Relaxed surfaces of In4AsP3 (Pmn21)

Miller indices refer to the conventional cell with roughly a = 8.4 Å, b = 7.3 Å, c = 6.9 Å. A slab's termination, or an adsorbate's site, needn't be the most stable one. Unless it was free, the lattice is the bulk crystal's, which may come from another functional.

A (010) slab (4 As, 16 In and 12 P atoms), relaxed in r2SCAN+rVV10:
32
Lattice="6.8803 0 0 0 8.3737 0 0 0 26.4604" pbc="T T F"
As 4.176 0 6.842
P 4.214 4.187 6.968
In 6.565 0 7.701
In 6.529 4.187 7.767
In 3.547 2.115 8.292
In 3.547 6.259 8.292
P 0.929 2.094 8.412
P 0.929 6.279 8.412
In 0.031 2.057 10.845
P 4.35 2.093 10.754
In 0.031 6.317 10.845
P 4.35 6.281 10.754
In 3.49 0 11.921
P 0.931 0 12.036
In 3.574 4.187 11.988
As 0.936 4.187 12.063
As 4.376 0 14.397
P 4.371 4.187 14.425
In 0.134 0 14.472
In 0.05 4.187 14.54
In 3.471 2.13 15.615
In 3.471 6.243 15.615
P 0.91 2.094 15.706
P 0.91 6.279 15.706
P 4.37 2.093 18.048
P 4.37 6.281 18.048
In 0.107 2.072 18.168
In 0.107 6.301 18.168
In 3.089 0 18.693
In 3.125 4.187 18.76
P 0.774 0 19.493
As 0.736 4.187 19.619

A (010) slab (4 As, 16 In and 12 P atoms), relaxed in r2SCAN+rVV10:
32
Lattice="6.8803 0 0 0 8.3737 0 0 0 26.4716" pbc="T T F"
P 4.207 2.102 6.924
P 4.207 6.271 6.924
In 6.52 2.053 7.717
In 6.52 6.321 7.717
In 3.531 0 8.209
In 3.63 4.187 8.29
P 0.929 0 8.415
As 0.95 4.187 8.416
As 4.343 0 10.75
P 4.346 4.187 10.782
In 0.099 0 10.874
In 0.023 4.187 10.92
In 3.489 2.13 12.007
In 3.489 6.244 12.007
P 0.925 2.095 12.064
P 0.925 6.279 12.064
P 4.365 2.092 14.407
P 4.365 6.282 14.407
In 0.049 2.057 14.465
In 0.049 6.317 14.465
In 3.463 0 15.552
In 3.539 4.187 15.598
P 0.906 0 15.689
As 0.903 4.187 15.722
As 4.39 0 18.055
P 4.369 4.187 18.057
In 0.19 0 18.182
In 0.09 4.187 18.263
In 3.08 2.134 18.755
In 3.08 6.239 18.755
P 0.767 2.085 19.547
P 0.767 6.289 19.547

A (100) slab (4 As, 16 In and 12 P atoms), relaxed in r2SCAN+rVV10 with the first 16 atoms held:
32
Lattice="6.8803 0 0 0 7.2505 0 0 0 29.0336" pbc="T T F"
In 0.054 1.19 11.357
As 4.302 1.202 11.357
P 0.86 6.022 11.357
In 3.416 5.983 11.357
P 0.859 2.42 13.446
In 6.855 4.81 13.411
In 3.415 2.441 13.49
P 4.299 4.83 13.455
P 4.301 1.228 15.544
In 6.856 1.268 15.544
As 0.862 6.048 15.544
In 3.494 6.06 15.544
P 0.859 2.42 17.642
In 3.415 2.441 17.597
P 4.299 4.83 17.632
In 6.855 4.81 17.677
As 0.774 5.878 6.906
P 4.236 1.339 6.976
In 6.593 0.869 7.637
In 3.193 6.417 7.631
In 3.446 2.41 9.152
In 0.012 4.852 9.222
P 0.869 2.43 9.266
P 4.309 4.819 9.258
As 4.308 1.189 19.74
In 0.081 1.217 19.787
P 0.857 6.023 19.756
In 3.433 5.956 19.783
In 3.134 2.808 21.414
In 6.571 4.446 21.366
P 0.773 2.288 22
P 4.221 4.97 22.004

A (110) slab (4 As, 16 In and 12 P atoms), relaxed in r2SCAN+rVV10:
32
Lattice="6.8803 0 0 0 11.0765 0 0 0 24.3795" pbc="T T F"
As 0.822 2.508 6.872
P 4.294 10.937 7.481
In 3.216 2.099 7.727
In 6.651 0.462 8.031
P 0.821 6.399 8.263
In 0.125 4.039 8.928
P 4.396 3.953 9.02
In 3.143 6.135 9.027
In 3.49 10.257 9.799
P 0.916 10.246 9.886
In 0.066 7.833 10.206
P 4.373 7.904 10.33
P 0.939 3.149 11.231
In 3.516 3.187 11.343
In 0.133 0.758 11.732
As 4.365 0.738 11.761
As 0.925 7.173 12.618
In 3.573 7.153 12.647
In 0.076 4.724 13.036
P 4.379 4.762 13.149
P 0.933 0.008 14.049
In 3.506 0.078 14.173
P 4.356 8.742 14.493
In 0.05 8.731 14.58
In 6.583 1.776 15.352
P 0.955 3.958 15.36
In 3.565 3.872 15.452
P 4.261 1.512 16.116
In 3.211 7.449 16.348
In 6.656 5.812 16.652
P 0.853 8.05 16.899
As 4.262 5.403 17.508

A (120) slab (8 As, 32 In and 24 P atoms), relaxed in r2SCAN+rVV10:
64
Lattice="6.8803 0 0 0 18.2495 0 0 0 27.0566" pbc="T T F"
P 4.27 1.344 6.984
P 0.843 3.954 7.269
In 6.61 1.762 7.707
P 4.281 8.562 7.78
In 3.192 3.394 7.888
As 0.825 11.258 8.01
As 4.217 15.701 8.449
In 6.636 8.956 8.5
In 3.236 10.637 8.708
In 3.556 18.189 9.009
P 0.942 0.003 9.097
In 6.61 16.043 9.264
In 0.044 4.835 9.522
P 4.351 4.807 9.645
In 3.482 7.211 9.787
P 0.91 7.207 9.928
In 0.04 12.01 10.419
P 4.343 12.04 10.509
In 3.496 14.466 10.645
P 0.917 14.404 10.767
P 4.362 0.944 11.262
In 0.05 0.953 11.343
As 0.926 3.412 11.583
In 3.569 3.357 11.621
As 4.354 8.175 12.1
In 0.114 8.138 12.192
P 0.913 10.569 12.374
In 3.478 10.634 12.473
P 4.356 15.359 12.899
In 0.037 15.371 12.977
In 3.501 17.749 13.179
P 0.937 17.751 13.23
P 4.377 4.34 13.826
In 0.06 4.343 13.878
In 3.477 6.721 14.079
P 0.916 6.732 14.157
In 0.038 11.458 14.584
P 4.353 11.523 14.682
In 3.554 13.954 14.865
As 0.914 13.917 14.956
In 0.129 0.485 15.436
As 4.366 0.43 15.474
In 3.491 2.889 15.713
P 0.921 2.898 15.795
P 4.357 7.688 16.29
In 0.055 7.625 16.411
P 0.902 10.052 16.548
In 3.48 10.082 16.637
P 4.35 14.885 17.129
In 0.041 14.881 17.269
P 0.911 17.285 17.412
In 3.484 17.257 17.535
In 3.17 6.048 17.793
P 4.382 3.839 17.96
In 0.116 3.902 18.048
In 6.676 11.455 18.349
As 0.777 6.391 18.608
In 3.196 13.136 18.557
As 4.265 10.834 19.047
In 6.632 0.449 19.169
In 3.17 2.08 19.349
P 0.841 13.53 19.276
P 4.283 18.137 19.787
P 0.83 2.498 20.072

A (100) slab (8 As, 32 In and 24 P atoms), relaxed in r2SCAN+rVV10:
64
Lattice="6.8803 0 0 0 14.501 0 0 0 31.1667" pbc="T T F"
P 0.802 9.552 7.069
P 4.254 12.233 7.07
In 3.14 10.102 7.684
In 6.581 11.68 7.741
As 4.207 1.405 8.976
P 0.795 5.884 9.035
In 0.186 8.348 9.243
As 4.385 8.445 9.291
P 0.923 13.276 9.307
In 3.534 13.374 9.25
In 6.595 0.945 9.756
In 3.116 6.231 9.772
In 0.023 4.879 11.225
In 3.474 2.357 11.303
P 0.896 2.452 11.396
P 4.339 4.79 11.427
P 0.917 9.642 11.372
In 0.045 12.035 11.409
P 4.353 12.118 11.373
In 3.486 9.718 11.46
P 4.344 1.241 13.445
As 0.906 6.026 13.446
In 0.022 1.294 13.513
In 3.542 6.045 13.523
In 0.042 8.503 13.477
P 4.36 8.47 13.501
As 0.921 13.317 13.519
In 3.56 13.315 13.48
In 3.471 2.435 15.515
P 0.916 2.429 15.602
In 0.034 4.821 15.604
P 4.357 4.825 15.598
P 0.917 9.676 15.569
In 3.474 9.68 15.563
P 4.356 12.072 15.565
In 0.031 12.066 15.652
As 4.362 1.184 17.648
In 0.102 8.456 17.644
In 0.12 1.186 17.687
P 0.92 6.031 17.665
In 3.482 5.998 17.69
As 4.346 8.475 17.721
In 3.463 13.207 17.654
P 0.904 13.26 17.722
In 0.046 4.783 19.707
P 0.899 9.711 19.74
P 0.913 2.383 19.794
In 3.485 2.466 19.758
P 4.357 4.859 19.794
P 4.337 12.049 19.771
In 3.463 9.622 19.941
In 0.033 12.144 19.864
In 6.557 8.27 21.395
In 3.154 13.556 21.411
In 0.094 1.127 21.917
P 4.363 1.225 21.859
As 0.945 6.056 21.876
In 3.626 6.153 21.924
P 4.235 8.617 22.132
As 0.767 13.096 22.191
In 3.14 2.821 23.426
In 6.58 4.399 23.483
P 0.814 2.268 24.097
P 4.242 4.949 24.098
